Relaxed structures from a DFT study of an adatom of F on free-standing monolayer 2H-MoTe2

They can include metastable forms and reference structures, such as a clean host or a free molecule. Learned potentials proposed many of the starting structures, and made any amorphous part.

A slab (FMo36Te72, charge +2, net moment 1 μB), relaxed in r2SCAN+rVV10:
109
Lattice="21.2375 0 0 -10.6187 18.3922 0 0 0 20" pbc="T T F"
Te 8.848 11.214 8.047
Te 12.395 11.216 8.046
Te 7.053 2.04 8.121
Te 10.623 2.037 8.114
Te 14.186 2.038 8.12
Te -1.761 5.129 8.128
Te 1.761 5.128 8.126
Te 8.845 5.082 8.078
Te 12.397 5.086 8.08
Te 15.958 5.077 8.15
Te 10.623 8.145 8.056
Te 14.165 8.149 8.052
Te -3.538 8.189 8.069
Te 3.539 8.186 8.067
Te 7.077 8.152 8.052
Te -5.296 11.238 8.062
Te -1.764 11.25 8.068
Te 5.304 11.239 8.066
Te 1.765 11.252 8.07
Te -7.067 14.29 8.069
Te -3.543 14.324 8.086
Te 0.004 14.323 8.097
Te 3.547 14.324 8.085
Te 7.071 14.294 8.069
Te 10.623 14.292 8.109
Te -1.783 17.383 8.104
Te 1.785 17.386 8.105
Te 3.482 2.052 8.17
Te 17.754 2.055 8.169
Te 5.286 5.078 8.154
Te 0.002 8.144 8.175
Te -8.886 17.357 8.172
Te -5.366 17.404 8.184
Te 5.375 17.405 8.186
Te 8.89 17.354 8.175
Te 0.002 2.01 8.56
Mo 8.847 9.171 9.848
Mo 12.398 9.177 9.847
Mo 7.091 0.018 9.926
Mo 14.152 0.014 9.926
Mo 8.837 3.06 9.904
Mo 12.405 3.064 9.904
Mo 7.102 6.137 9.881
Mo 10.616 6.111 9.869
Mo 14.147 6.133 9.881
Mo -3.506 6.195 9.907
Mo 3.506 6.191 9.907
Mo -1.805 9.232 9.89
Mo 1.812 9.233 9.89
Mo 5.319 9.188 9.859
Mo 15.916 9.193 9.859
Mo 7.087 12.245 9.856
Mo 10.62 12.21 9.854
Mo 14.161 12.238 9.855
Mo -3.529 12.269 9.869
Mo -0.003 12.262 9.878
Mo 3.533 12.268 9.87
Mo -8.797 15.274 9.912
Mo -5.324 15.293 9.902
Mo -1.777 15.335 9.892
Mo 1.784 15.338 9.892
Mo 5.324 15.292 9.903
Mo 8.806 15.266 9.913
Mo -0.003 18.382 9.905
Mo 3.455 0.022 10.002
Mo 17.792 0.027 10.003
Mo 5.284 3.008 9.953
Mo 15.949 3.011 9.952
Mo 0.003 6.079 9.986
Mo 19.312 3.249 10.055
Mo 1.931 3.254 10.057
Mo 10.622 18.125 10.1
Te 10.624 8.165 11.648
Te 7.097 2.042 11.736
Te 10.623 2.042 11.693
Te 14.143 2.041 11.735
Te 5.327 5.129 11.672
Te 8.859 5.112 11.687
Te 12.383 5.115 11.685
Te 15.916 5.127 11.675
Te -3.573 8.246 11.696
Te 0.002 8.238 11.675
Te 3.574 8.244 11.698
Te 7.092 8.18 11.667
Te 14.15 8.177 11.666
Te -5.308 11.235 11.654
Te 5.315 11.236 11.651
Te 8.85 11.203 11.651
Te 12.393 11.204 11.651
Te -1.772 11.268 11.688
Te 1.774 11.27 11.686
Te -7.048 14.223 11.702
Te 7.052 14.226 11.704
Te 10.623 14.222 11.666
Te -3.533 14.294 11.689
Te 0.004 14.308 11.677
Te 3.537 14.294 11.69
Te -5.303 17.347 11.705
Te 5.311 17.349 11.704
Te -1.763 17.361 11.712
Te 1.766 17.364 11.71
Te 3.552 2.038 11.838
Te 17.683 2.043 11.836
Te -8.767 17.172 11.812
Te 8.773 17.171 11.809
Te -0.001 2.929 11.935
Te -1.883 5.324 11.864
Te 1.885 5.324 11.866
F 0.005 0.885 11.954

A slab (FMo36Te72, charge +2, net moment 1 μB), relaxed in r2SCAN+rVV10:
109
Lattice="21.2375 0 0 -10.6187 18.3922 0 0 0 20" pbc="T T F"
Te 10.622 2.051 7.728
Te 8.851 5.109 7.733
Te 12.389 5.111 7.734
Te -3.545 8.175 7.737
Te 3.545 8.173 7.736
Te 7.084 8.174 7.725
Te 10.622 8.176 7.732
Te 14.157 8.172 7.728
Te -5.309 11.238 7.736
Te -1.769 11.24 7.729
Te 1.77 11.242 7.726
Te 5.316 11.239 7.735
Te 0.003 14.308 7.728
Te -1.767 17.375 7.735
Te 1.769 17.379 7.736
Te 3.533 2.037 7.814
Te 7.072 2.047 7.765
Te 14.168 2.047 7.762
Te 17.707 2.041 7.82
Te -1.769 5.105 7.777
Te 1.769 5.106 7.773
Te 5.31 5.102 7.767
Te 15.933 5.103 7.762
Te 0.002 8.163 7.764
Te 8.858 11.246 7.765
Te 12.385 11.247 7.763
Te -7.079 14.306 7.778
Te -3.549 14.314 7.764
Te 3.553 14.313 7.763
Te 7.084 14.311 7.772
Te 10.623 14.317 7.813
Te -5.308 17.374 7.779
Te 5.315 17.376 7.775
Te 0.005 1.969 8.072
Te -8.912 17.409 8.072
Te 8.919 17.408 8.071
Mo 10.616 0.012 9.531
Mo 8.863 3.068 9.537
Mo 12.381 3.07 9.536
Mo 7.093 6.145 9.537
Mo 10.616 6.134 9.53
Mo 14.154 6.139 9.537
Mo -1.78 9.206 9.535
Mo 1.785 9.211 9.535
Mo 5.318 9.193 9.531
Mo 8.846 9.181 9.536
Mo 12.396 9.188 9.536
Mo 15.919 9.195 9.532
Mo -3.533 12.249 9.536
Mo 3.537 12.246 9.534
Mo 0.001 12.264 9.527
Mo -1.753 15.332 9.536
Mo 1.759 15.335 9.534
Mo 5.311 3.067 9.583
Mo 15.918 3.073 9.582
Mo 0.001 6.127 9.581
Mo -3.538 6.156 9.557
Mo 3.537 6.151 9.557
Mo -7.058 12.247 9.557
Mo 7.064 12.257 9.555
Mo 10.621 12.261 9.581
Mo -5.312 15.331 9.581
Mo 5.315 15.332 9.579
Mo -3.514 18.384 9.558
Mo 3.522 18.383 9.556
Mo 3.667 0.023 9.659
Mo 17.577 0.022 9.658
Mo 1.862 3.167 9.657
Mo 19.39 3.163 9.658
Mo 8.81 15.2 9.655
Mo 12.434 15.209 9.658
Mo 0.005 0 10.089
Te 10.622 2.048 11.339
Te 14.125 2.049 11.349
Te 7.115 2.05 11.349
Te 5.333 5.139 11.346
Te 8.859 5.114 11.333
Te 12.382 5.116 11.331
Te 15.909 5.139 11.35
Te -3.551 8.204 11.342
Te 0.002 8.213 11.335
Te 3.551 8.203 11.34
Te 7.082 8.176 11.34
Te 10.622 8.168 11.333
Te 14.158 8.173 11.338
Te -5.288 11.218 11.343
Te -1.761 11.244 11.334
Te 1.764 11.246 11.335
Te 5.294 11.22 11.339
Te 8.837 11.208 11.344
Te 12.403 11.209 11.348
Te -3.506 14.289 11.337
Te 0.004 14.3 11.334
Te 3.51 14.288 11.334
Te -1.738 17.366 11.343
Te 1.741 17.369 11.34
Te 17.63 2.085 11.449
Te 0.007 2.387 11.431
Te -1.806 5.224 11.423
Te 1.806 5.225 11.424
Te -6.996 14.215 11.421
Te 7 14.219 11.422
Te -8.548 17.199 11.437
Te 8.558 17.197 11.429
Te -5.187 17.347 11.422
Te 5.194 17.348 11.421
Te 3.609 2.081 11.456
Te 10.622 14.229 11.453
F 0.005 0.002 12.275

A slab (FMo36Te72, charge +2, net moment 3 μB), relaxed in r2SCAN+rVV10:
109
Lattice="21.2375 0 0 -10.6187 18.3922 0 0 0 20" pbc="T T F"
Te 7.071 2.041 7.737
Te 10.62 2.049 7.687
Te 14.168 2.041 7.735
Te -1.762 5.11 7.723
Te 1.766 5.105 7.729
Te 5.302 5.104 7.738
Te 8.848 5.11 7.702
Te 12.39 5.11 7.699
Te 15.937 5.106 7.733
Te -3.541 8.175 7.7
Te 0.003 8.159 7.739
Te 3.546 8.173 7.705
Te 7.084 8.173 7.688
Te 10.619 8.177 7.7
Te 14.155 8.174 7.685
Te -5.31 11.238 7.7
Te -1.765 11.242 7.687
Te 1.771 11.242 7.689
Te 5.316 11.239 7.704
Te 8.851 11.251 7.737
Te 12.389 11.251 7.733
Te -7.074 14.311 7.722
Te -3.551 14.315 7.738
Te 0.003 14.305 7.688
Te 3.557 14.315 7.74
Te 7.083 14.315 7.73
Te -5.312 17.368 7.726
Te -1.767 17.376 7.703
Te 1.772 17.376 7.703
Te 5.318 17.368 7.728
Te 3.529 2.038 7.787
Te 17.708 2.039 7.782
Te 10.619 14.319 7.784
Te 0.001 1.949 8.107
Te -8.926 17.417 8.106
Te 8.938 17.423 8.109
Mo 10.622 0.016 9.496
Mo 8.867 3.064 9.503
Mo 12.373 3.066 9.501
Mo 15.929 3.068 9.546
Mo 3.521 6.149 9.525
Mo 7.087 6.148 9.504
Mo 10.621 6.132 9.494
Mo 14.153 6.147 9.5
Mo -3.519 6.151 9.52
Mo -1.784 9.215 9.499
Mo 1.788 9.215 9.501
Mo 5.325 9.19 9.498
Mo 8.84 9.184 9.503
Mo 12.4 9.185 9.501
Mo 15.917 9.19 9.494
Mo -3.53 12.24 9.498
Mo 3.535 12.241 9.501
Mo -7.051 12.27 9.52
Mo 0.003 12.263 9.492
Mo 7.057 12.272 9.525
Mo 10.622 12.263 9.548
Mo -5.33 15.341 9.549
Mo -1.744 15.333 9.5
Mo 1.749 15.334 9.501
Mo -3.533 18.367 9.523
Mo 3.536 18.368 9.523
Mo 3.719 0.029 9.63
Mo 17.525 0.033 9.63
Mo 5.309 3.065 9.55
Mo 1.882 3.203 9.634
Mo 19.352 3.208 9.626
Mo 0.001 6.105 9.55
Mo 8.792 15.165 9.634
Mo 12.457 15.156 9.626
Mo 5.335 15.343 9.552
Mo 0.011 0.002 10.16
Te 7.116 2.043 11.311
Te 10.621 2.047 11.309
Te 14.125 2.045 11.308
Te 5.327 5.14 11.311
Te 8.859 5.115 11.295
Te 12.383 5.115 11.295
Te 15.913 5.142 11.307
Te -3.55 8.205 11.303
Te 0.001 8.212 11.292
Te 3.553 8.205 11.306
Te 7.083 8.175 11.31
Te 10.621 8.167 11.295
Te 14.159 8.175 11.306
Te -5.287 11.216 11.302
Te -1.759 11.246 11.303
Te 1.763 11.246 11.305
Te 5.292 11.218 11.306
Te 8.834 11.212 11.31
Te 12.41 11.211 11.308
Te -3.506 14.288 11.291
Te 0.002 14.296 11.304
Te 3.511 14.289 11.294
Te -1.736 17.367 11.304
Te 1.742 17.367 11.305
Te 3.608 2.082 11.425
Te 17.63 2.087 11.421
Te -0.007 2.408 11.425
Te -1.804 5.234 11.41
Te 1.803 5.231 11.413
Te -6.986 14.214 11.41
Te 6.994 14.219 11.413
Te 10.624 14.227 11.423
Te -8.527 17.181 11.422
Te 8.546 17.2 11.428
Te -5.184 17.338 11.412
Te 5.191 17.341 11.412
F 0.034 0.005 12.315

A slab (FMo36Te72, charge +2, net moment 1 μB), relaxed in r2SCAN+rVV10:
109
Lattice="21.2375 0 0 -10.6187 18.3922 0 0 0 20" pbc="T T F"
Te 0.023 2.078 7.445
Te 17.68 2.08 7.438
Te 7.061 14.274 7.428
Te 10.645 14.275 7.431
Te -8.809 17.371 7.441
Te 5.273 17.374 7.428
Te 3.539 2.04 7.521
Te 7.08 2.045 7.476
Te 10.615 2.048 7.471
Te 14.161 2.044 7.503
Te -1.767 5.094 7.516
Te 1.778 5.119 7.475
Te 5.314 5.109 7.48
Te 8.85 5.107 7.481
Te 12.384 5.112 7.472
Te 15.922 5.124 7.469
Te -3.539 8.174 7.475
Te 0.001 8.173 7.478
Te 3.541 8.169 7.486
Te 7.079 8.169 7.472
Te 10.622 8.172 7.469
Te 14.161 8.175 7.484
Te -5.305 11.241 7.474
Te -1.769 11.237 7.483
Te 1.767 11.238 7.47
Te 5.304 11.225 7.461
Te 8.852 11.241 7.51
Te 12.397 11.227 7.468
Te -7.088 14.312 7.519
Te -3.54 14.304 7.474
Te -0.002 14.306 7.468
Te 3.552 14.311 7.506
Te -5.293 17.374 7.477
Te -1.772 17.369 7.484
Te 1.752 17.374 7.465
Te 8.854 17.372 7.612
Mo 7.08 0.008 9.282
Mo 10.618 0.01 9.274
Mo 0.181 0.101 9.279
Mo 17.524 0.101 9.269
Mo 19.468 2.996 9.282
Mo 1.741 3.095 9.29
Mo 5.329 3.075 9.285
Mo 8.847 3.059 9.277
Mo 12.375 3.074 9.274
Mo 15.957 3.095 9.278
Mo 0.026 6.137 9.283
Mo 3.541 6.121 9.283
Mo 7.082 6.134 9.278
Mo 10.62 6.138 9.274
Mo 14.154 6.125 9.276
Mo 17.676 6.138 9.28
Mo -5.302 9.204 9.277
Mo -1.771 9.186 9.277
Mo 1.768 9.201 9.276
Mo 5.317 9.201 9.275
Mo 8.851 9.171 9.275
Mo 12.384 9.197 9.276
Mo 3.548 12.232 9.271
Mo 14.152 12.231 9.279
Mo -3.542 12.267 9.277
Mo 0.007 12.27 9.272
Mo 7.037 12.28 9.273
Mo 10.664 12.284 9.278
Mo 8.852 15.118 9.266
Mo -5.287 15.347 9.283
Mo -1.77 15.315 9.275
Mo 1.752 15.344 9.27
Mo 5.371 15.366 9.269
Mo 12.328 15.364 9.282
Mo -7.074 18.344 9.29
Mo 3.533 18.35 9.273
Te 8.849 17.365 10.638
Te 14.156 2.042 11.047
Te -1.77 5.096 11.049
Te 8.849 11.239 11.041
Te -7.089 14.309 11.044
Te 3.553 14.312 11.033
Te 3.544 2.043 11.058
Te 7.086 2.046 11.087
Te 10.618 2.047 11.078
Te 0.016 2.08 11.124
Te 17.676 2.079 11.115
Te 1.778 5.126 11.098
Te 5.317 5.114 11.084
Te 8.853 5.108 11.071
Te 12.383 5.111 11.076
Te 15.919 5.125 11.087
Te -3.539 8.176 11.081
Te 0.002 8.179 11.08
Te 3.542 8.176 11.07
Te 7.079 8.172 11.079
Te 10.621 8.171 11.08
Te 14.16 8.174 11.068
Te -5.303 11.241 11.081
Te -1.765 11.239 11.066
Te 1.769 11.242 11.075
Te 5.301 11.228 11.085
Te 12.397 11.224 11.089
Te -3.535 14.302 11.082
Te 0.003 14.305 11.076
Te 7.056 14.275 11.111
Te 10.639 14.274 11.12
Te -8.811 17.365 11.128
Te -5.286 17.371 11.094
Te -1.765 17.367 11.069
Te 1.752 17.371 11.08
Te 5.269 17.369 11.112
F 8.843 17.345 12.572

A slab (FMo36Te72, net moment 1 μB), relaxed in r2SCAN+rVV10:
109
Lattice="21.2375 0 0 -10.6187 18.3922 0 0 0 20" pbc="T T F"
Te -0.002 2.042 7.421
Te 3.558 2.037 7.356
Te 7.089 2.04 7.371
Te 10.623 2.041 7.378
Te 14.161 2.04 7.381
Te 17.713 2.045 7.414
Te -1.772 5.089 7.413
Te 1.774 5.128 7.356
Te 5.313 5.111 7.373
Te 8.856 5.11 7.373
Te 12.396 5.111 7.381
Te 15.936 5.113 7.391
Te -3.538 8.167 7.399
Te -0.004 8.165 7.397
Te 3.542 8.185 7.371
Te 7.084 8.18 7.373
Te 10.625 8.178 7.38
Te 14.163 8.177 7.387
Te -5.309 11.24 7.396
Te -1.773 11.236 7.392
Te 1.766 11.239 7.384
Te 5.31 11.245 7.378
Te 8.854 11.246 7.382
Te 12.393 11.243 7.387
Te -7.085 14.311 7.401
Te -3.544 14.304 7.392
Te -0.003 14.303 7.388
Te 3.539 14.308 7.384
Te 7.077 14.309 7.382
Te 10.626 14.31 7.392
Te -8.867 17.379 7.414
Te -5.32 17.371 7.398
Te -1.772 17.368 7.384
Te 1.772 17.369 7.384
Te 5.317 17.375 7.393
Te 8.858 17.383 7.414
Mo 1.81 3.089 9.128
Mo -0.005 0.015 9.237
Mo 3.523 0.008 9.193
Mo 7.08 0.007 9.178
Mo 10.618 -0.001 9.175
Mo 14.157 -0.001 9.181
Mo 17.695 -0.001 9.201
Mo -1.76 3.054 9.237
Mo 5.32 3.06 9.163
Mo 8.851 3.066 9.169
Mo 12.39 3.064 9.173
Mo 15.917 3.07 9.18
Mo -3.534 6.125 9.199
Mo -0.001 6.113 9.192
Mo 3.54 6.143 9.162
Mo 7.086 6.135 9.164
Mo 10.622 6.132 9.171
Mo 14.161 6.135 9.181
Mo -5.31 9.194 9.188
Mo -1.771 9.196 9.189
Mo 1.777 9.194 9.177
Mo 5.312 9.198 9.169
Mo 8.851 9.198 9.171
Mo 12.391 9.198 9.18
Mo -7.081 12.262 9.189
Mo -3.538 12.262 9.188
Mo -0.001 12.259 9.182
Mo 3.539 12.262 9.175
Mo 7.079 12.264 9.174
Mo 10.624 12.262 9.182
Mo -8.852 15.335 9.201
Mo -5.31 15.326 9.19
Mo -1.773 15.327 9.182
Mo 1.768 15.326 9.179
Mo 5.307 15.326 9.181
Mo 8.847 15.315 9.181
Te 10.619 2.046 10.966
Te 14.151 2.042 10.975
Te 17.658 2.046 10.994
Te 3.543 2.063 10.963
Te 7.084 2.051 10.968
Te -1.763 5.119 11.008
Te 1.788 5.103 10.963
Te 5.314 5.112 10.952
Te 8.85 5.111 10.963
Te 12.387 5.108 10.968
Te 15.92 5.107 10.984
Te -3.54 8.176 10.986
Te 0.009 8.171 10.976
Te 3.548 8.175 10.968
Te 7.081 8.174 10.963
Te 10.617 8.173 10.968
Te 14.155 8.174 10.979
Te -5.309 11.24 10.982
Te -1.767 11.24 10.982
Te 1.773 11.238 10.972
Te 5.311 11.239 10.967
Te 8.847 11.238 10.969
Te 12.387 11.237 10.98
Te -7.077 14.304 10.987
Te -3.537 14.307 10.983
Te 0 14.305 10.975
Te 3.537 14.302 10.973
Te 7.074 14.299 10.976
Te 10.613 14.3 10.985
Te 8.831 17.336 10.995
Te -8.838 17.372 11.01
Te -5.308 17.38 10.977
Te -1.77 17.374 10.972
Te 1.766 17.37 10.973
Te 5.3 17.365 10.984
Te -0.042 2.02 11.058
F 20.034 1.352 12.644

A slab (FMo36Te72, net moment 1 μB), relaxed in r2SCAN+rVV10:
109
Lattice="21.2375 0 0 -10.6187 18.3922 0 0 0 20" pbc="T T F"
Te 0.027 2.118 7.435
Te 7.017 14.239 7.426
Te 7.079 2.046 7.506
Te 10.619 2.045 7.504
Te 14.168 2.037 7.542
Te 3.531 2.058 7.54
Te 17.694 2.068 7.465
Te -1.77 5.105 7.544
Te 1.779 5.144 7.492
Te 5.312 5.113 7.504
Te 8.85 5.108 7.519
Te 12.387 5.108 7.503
Te 15.923 5.119 7.497
Te -3.541 8.177 7.5
Te -0.006 8.182 7.5
Te 3.531 8.177 7.514
Te 7.076 8.169 7.502
Te 10.616 8.173 7.505
Te 14.158 8.171 7.518
Te -5.307 11.235 7.508
Te -1.772 11.239 7.516
Te 1.757 11.238 7.498
Te 5.28 11.21 7.49
Te 8.831 11.242 7.536
Te 12.391 11.231 7.506
Te -7.053 14.292 7.508
Te -3.534 14.304 7.507
Te -0.005 14.303 7.5
Te 3.538 14.304 7.543
Te 10.651 14.284 7.5
Te -8.806 17.358 7.493
Te -5.299 17.373 7.511
Te -1.768 17.372 7.52
Te 1.757 17.369 7.496
Te 5.283 17.359 7.464
Te 8.891 17.342 7.654
Mo 7.079 0.009 9.307
Mo 10.631 0.007 9.305
Mo 17.545 0.086 9.288
Mo 0.19 0.202 9.301
Mo 19.48 3.003 9.299
Mo 1.731 3.13 9.304
Mo 5.325 3.082 9.306
Mo 8.85 3.056 9.305
Mo 12.374 3.074 9.304
Mo 15.974 3.091 9.303
Mo 3.541 6.132 9.303
Mo 7.071 6.136 9.303
Mo 10.628 6.135 9.304
Mo 14.157 6.116 9.304
Mo 17.669 6.146 9.303
Mo 0.028 6.153 9.303
Mo -5.299 9.195 9.304
Mo -1.774 9.186 9.303
Mo 1.751 9.205 9.303
Mo 5.308 9.19 9.302
Mo 8.84 9.176 9.303
Mo 12.381 9.194 9.304
Mo 3.53 12.223 9.302
Mo 14.163 12.249 9.305
Mo -3.544 12.264 9.305
Mo 0.006 12.267 9.303
Mo 7 12.262 9.301
Mo 10.64 12.259 9.305
Mo 8.747 15.055 9.297
Mo -8.804 15.315 9.305
Mo -5.292 15.325 9.307
Mo -1.765 15.315 9.305
Mo 1.74 15.343 9.303
Mo 5.365 15.344 9.298
Mo 3.538 18.338 9.302
Mo -7.067 18.376 9.309
Te 8.902 17.332 10.623
Te 7.08 2.047 11.105
Te 10.619 2.045 11.105
Te 14.168 2.037 11.065
Te 3.531 2.062 11.073
Te 17.699 2.061 11.129
Te -1.771 5.103 11.06
Te 1.779 5.146 11.116
Te 5.311 5.115 11.104
Te 8.85 5.109 11.09
Te 12.387 5.108 11.105
Te 15.924 5.118 11.111
Te -3.54 8.176 11.107
Te -0.006 8.182 11.107
Te 3.531 8.178 11.091
Te 7.075 8.17 11.104
Te 10.615 8.174 11.102
Te 14.158 8.171 11.09
Te -5.307 11.235 11.102
Te -1.771 11.239 11.091
Te 1.758 11.238 11.107
Te 5.28 11.21 11.113
Te 8.828 11.24 11.07
Te 12.391 11.23 11.105
Te -7.055 14.291 11.104
Te -3.532 14.303 11.104
Te -0.003 14.302 11.107
Te 3.54 14.305 11.059
Te 10.65 14.282 11.107
Te -8.806 17.356 11.119
Te -5.296 17.371 11.105
Te -1.766 17.371 11.091
Te 1.759 17.368 11.111
Te 5.291 17.358 11.129
Te 0.026 2.123 11.166
Te 7.013 14.237 11.169
F 8.849 17.359 12.574

A slab (FMo36Te72, net moment 1 μB), relaxed in r2SCAN+rVV10:
109
Lattice="21.2375 0 0 -10.6187 18.3922 0 0 0 20" pbc="T T F"
Te 0 2.035 7.437
Te 7.075 2.041 7.431
Te 10.619 2.042 7.427
Te 14.163 2.041 7.431
Te 3.533 2.052 7.42
Te 17.704 2.053 7.417
Te -1.765 5.105 7.444
Te 1.765 5.106 7.442
Te 5.306 5.114 7.429
Te 8.847 5.109 7.427
Te 12.391 5.11 7.427
Te 15.932 5.114 7.429
Te -3.537 8.176 7.44
Te 0.001 8.177 7.44
Te 3.537 8.175 7.44
Te 7.073 8.174 7.428
Te 10.62 8.179 7.43
Te 14.165 8.174 7.428
Te -5.309 11.245 7.441
Te -1.767 11.238 7.44
Te 1.768 11.238 7.44
Te 5.31 11.245 7.443
Te 8.839 11.239 7.415
Te 12.399 11.24 7.419
Te -7.087 14.31 7.437
Te -3.545 14.303 7.443
Te 0.001 14.302 7.44
Te 3.545 14.302 7.442
Te 7.087 14.31 7.437
Te 10.619 14.317 7.441
Te -8.859 17.364 7.445
Te -5.304 17.361 7.416
Te -1.767 17.365 7.429
Te 1.767 17.365 7.428
Te 5.305 17.361 7.419
Te 8.859 17.364 7.445
Mo 3.55 0.002 9.198
Mo 10.619 -0.001 9.225
Mo 17.69 0.007 9.198
Mo 1.763 3.056 9.232
Mo 5.301 3.072 9.22
Mo 8.849 3.065 9.22
Mo 12.389 3.066 9.22
Mo 15.938 3.07 9.22
Mo 19.473 3.052 9.232
Mo -3.54 6.13 9.231
Mo 0.001 6.137 9.236
Mo 3.54 6.128 9.231
Mo 7.079 6.131 9.225
Mo 10.618 6.131 9.22
Mo 14.159 6.131 9.225
Mo -5.312 9.197 9.231
Mo -1.768 9.196 9.237
Mo 1.769 9.197 9.237
Mo 5.311 9.196 9.231
Mo 8.84 9.202 9.219
Mo 12.399 9.2 9.219
Mo -7.083 12.272 9.231
Mo -3.534 12.257 9.236
Mo 0 12.26 9.237
Mo 3.534 12.259 9.236
Mo 7.089 12.272 9.231
Mo 10.616 12.254 9.195
Mo -5.323 15.33 9.232
Mo -1.77 15.328 9.231
Mo 1.772 15.329 9.231
Mo 5.322 15.326 9.232
Mo -3.54 18.381 9.22
Mo 3.539 18.381 9.22
Mo 8.853 15.325 9.251
Mo 12.385 15.326 9.25
Mo -10.619 18.39 9.251
Te 0 2.038 11.043
Te 3.538 2.027 11.015
Te 7.074 2.041 11.009
Te 10.619 2.045 11.017
Te 14.163 2.04 11.009
Te 17.699 2.028 11.018
Te -1.77 5.102 11.024
Te 1.771 5.103 11.026
Te 5.311 5.106 11.023
Te 8.851 5.108 11.017
Te 12.387 5.108 11.017
Te 15.927 5.106 11.022
Te -3.543 8.173 11.027
Te 0.001 8.176 11.035
Te 3.543 8.172 11.027
Te 7.084 8.175 11.022
Te 10.619 8.18 11.008
Te 14.155 8.175 11.022
Te -5.315 11.242 11.025
Te -1.769 11.239 11.035
Te 1.769 11.239 11.035
Te 5.317 11.243 11.023
Te 8.863 11.249 11.016
Te 12.375 11.25 11.013
Te -7.083 14.307 11.042
Te -3.545 14.309 11.023
Te 0.001 14.308 11.027
Te 3.545 14.309 11.025
Te 7.084 14.307 11.042
Te -8.845 17.372 11.048
Te -5.323 17.377 11.018
Te -1.772 17.373 11.022
Te 1.772 17.373 11.023
Te 5.324 17.377 11.016
Te 8.845 17.371 11.048
Te 10.619 14.303 11.052
F 10.619 16.33 12.585

A slab (FMo36Te72, charge +1), relaxed in r2SCAN+rVV10:
109
Lattice="21.2375 0 0 -10.6187 18.3922 0 0 0 20" pbc="T T F"
Te 0.022 2.079 7.43
Te 17.679 2.078 7.43
Te 7.059 14.269 7.43
Te 10.64 14.269 7.431
Te -8.807 17.37 7.432
Te 5.27 17.37 7.43
Te 3.543 2.045 7.51
Te 7.084 2.047 7.469
Te 10.616 2.047 7.469
Te 14.158 2.044 7.51
Te -1.77 5.098 7.512
Te 1.781 5.124 7.464
Te 5.315 5.11 7.469
Te 8.85 5.109 7.488
Te 12.384 5.11 7.469
Te 15.918 5.123 7.464
Te -3.54 8.175 7.47
Te 0 8.175 7.47
Te 3.541 8.174 7.49
Te 7.081 8.169 7.47
Te 10.618 8.169 7.47
Te 14.157 8.173 7.491
Te -5.308 11.238 7.471
Te -1.77 11.239 7.491
Te 1.768 11.239 7.469
Te 5.302 11.223 7.464
Te 8.849 11.237 7.51
Te 12.396 11.222 7.466
Te -7.088 14.309 7.513
Te -3.538 14.304 7.471
Te -0.001 14.304 7.47
Te 3.549 14.31 7.511
Te -5.29 17.372 7.465
Te -1.77 17.371 7.49
Te 1.752 17.372 7.464
Te 8.85 17.37 7.604
Mo 7.071 0.012 9.274
Mo 10.628 0.012 9.273
Mo 0.176 0.102 9.264
Mo 17.524 0.101 9.264
Mo 19.469 2.994 9.27
Mo 1.737 3.097 9.273
Mo 5.333 3.079 9.274
Mo 8.85 3.053 9.273
Mo 12.367 3.078 9.274
Mo 15.963 3.096 9.273
Mo 0.03 6.14 9.273
Mo 3.546 6.117 9.273
Mo 7.069 6.137 9.274
Mo 10.63 6.136 9.274
Mo 14.153 6.116 9.274
Mo 17.668 6.14 9.273
Mo -5.297 9.203 9.274
Mo -1.77 9.179 9.273
Mo 1.757 9.203 9.273
Mo 5.324 9.198 9.273
Mo 8.849 9.169 9.274
Mo 12.374 9.197 9.275
Mo 3.545 12.231 9.272
Mo 14.152 12.23 9.274
Mo -3.554 12.269 9.274
Mo 0.014 12.27 9.273
Mo 7.034 12.276 9.273
Mo 10.663 12.274 9.275
Mo 8.849 15.124 9.263
Mo -5.285 15.347 9.274
Mo -1.77 15.312 9.274
Mo 1.746 15.347 9.272
Mo 5.371 15.362 9.269
Mo 12.328 15.362 9.271
Mo -7.067 18.347 9.274
Mo 3.53 18.346 9.273
Te 8.849 17.37 10.63
Te 3.544 2.046 11.039
Te 14.156 2.045 11.038
Te -1.769 5.096 11.032
Te 8.848 11.236 11.039
Te -7.089 14.31 11.034
Te 3.551 14.311 11.032
Te 7.084 2.047 11.078
Te 10.616 2.047 11.078
Te 0.02 2.081 11.108
Te 17.681 2.08 11.108
Te 1.78 5.125 11.083
Te 5.315 5.111 11.078
Te 8.85 5.109 11.059
Te 12.384 5.11 11.078
Te 15.919 5.124 11.083
Te -3.539 8.175 11.077
Te 0 8.175 11.076
Te 3.54 8.174 11.056
Te 7.08 8.169 11.078
Te 10.618 8.169 11.079
Te 14.158 8.173 11.058
Te -5.308 11.239 11.077
Te -1.769 11.239 11.055
Te 1.769 11.239 11.076
Te 5.3 11.223 11.083
Te 12.397 11.222 11.084
Te -3.538 14.304 11.077
Te 0 14.304 11.076
Te 7.057 14.271 11.107
Te 10.641 14.271 11.108
Te -8.807 17.368 11.108
Te -5.29 17.371 11.084
Te -1.769 17.371 11.057
Te 1.752 17.371 11.083
Te 5.27 17.367 11.107
F 8.843 17.368 12.57
